Relaxed surfaces of CaTe2Nd (P4/nmm)

Miller indices refer to the conventional cell with roughly a = 4.5 Å, c = 12.8 Å. A slab's termination, or an adsorbate's site, needn't be the most stable one. Unless it was free, the lattice is the bulk crystal's, which may come from another functional.

A (110) slab (8 Ca, 8 Nd and 16 Te atoms), relaxed in r2SCAN:
32
Lattice="6.3304 0 0 0 12.8357 0 0 0 25.0156" pbc="T T F"
Te 0 4.754 7.497
Te 3.165 8.081 7.497
Te 3.165 1.644 7.648
Te 0 11.191 7.648
Ca 0 1.581 7.874
Ca 3.165 11.254 7.874
Nd 3.165 4.921 8.05
Nd 0 7.915 8.05
Nd 0 4.957 10.748
Nd 3.165 7.878 10.748
Ca 3.165 1.561 10.86
Ca 0 11.275 10.86
Te 0 1.632 10.951
Te 3.165 11.204 10.951
Te 3.165 4.704 11.081
Te 0 8.132 11.081
Te 0 4.704 13.934
Te 3.165 8.132 13.934
Te 3.165 1.632 14.064
Te 0 11.204 14.064
Ca 0 1.561 14.156
Ca 3.165 11.275 14.156
Nd 3.165 4.957 14.267
Nd 0 7.878 14.267
Nd 0 4.921 16.965
Nd 3.165 7.915 16.965
Ca 3.165 1.581 17.142
Ca 0 11.254 17.142
Te 0 1.644 17.368
Te 3.165 11.191 17.368
Te 3.165 4.754 17.519
Te 0 8.081 17.519

A (001) slab (2 Ca, 2 Nd and 4 Te atoms), relaxed in r2SCAN with the first 4 atoms held:
8
Lattice="4.4763 0 0 0 4.4763 0 0 0 25.3226" pbc="T T F"
Nd 3.357 3.357 10.935
Te 1.119 1.119 11.241
Te 3.357 3.357 14.274
Ca 1.119 1.119 14.379
Te 3.357 3.357 7.646
Nd 1.119 1.119 8.18
Ca 3.357 3.357 17.381
Te 1.119 1.119 17.601

A (001) slab (2 Ca, 2 Nd and 4 Te atoms), relaxed in r2SCAN:
8
Lattice="4.4763 0 0 0 4.4763 0 0 0 25.2773" pbc="T T F"
Te 1.119 1.119 7.775
Ca 3.357 3.357 7.938
Te 3.357 3.357 10.994
Nd 1.119 1.119 11.1
Nd 3.357 3.357 14.177
Te 1.119 1.119 14.284
Ca 1.119 1.119 17.339
Te 3.357 3.357 17.502

A (111) slab (8 Ca, 8 Nd and 16 Te atoms), relaxed in r2SCAN:
32
Lattice="6.3304 0 0 3.1652 13.2202 0 0 0 27.0755" pbc="T T F"
Te 3.165 1.454 7.608
Ca 6.33 1.55 7.905
Te 6.33 4.522 8.271
Nd 3.165 4.407 8.852
Te 3.165 7.588 9.118
Nd 6.33 7.339 9.648
Te 6.33 10.503 10.033
Ca 3.165 10.46 10.297
Ca 3.165 0.398 10.609
Te 6.33 0.423 10.751
Nd 6.33 3.759 11.464
Te 3.165 3.405 11.718
Nd 3.165 6.568 12.22
Te 6.33 6.728 12.619
Ca 6.33 9.817 13.173
Te 3.165 9.718 13.278
Te 6.33 12.933 13.797
Ca 3.165 12.834 13.903
Te 6.33 2.703 14.457
Nd 3.165 2.863 14.855
Te 3.165 6.027 15.357
Nd 6.33 5.672 15.612
Te 6.33 9.008 16.325
Ca 3.165 9.033 16.467
Ca 6.33 12.191 16.778
Te 3.165 12.148 17.043
Nd 6.33 2.092 17.427
Te 3.165 1.843 17.958
Nd 3.165 5.024 18.223
Te 6.33 4.909 18.805
Ca 6.33 7.881 19.17
Te 3.165 7.977 19.468
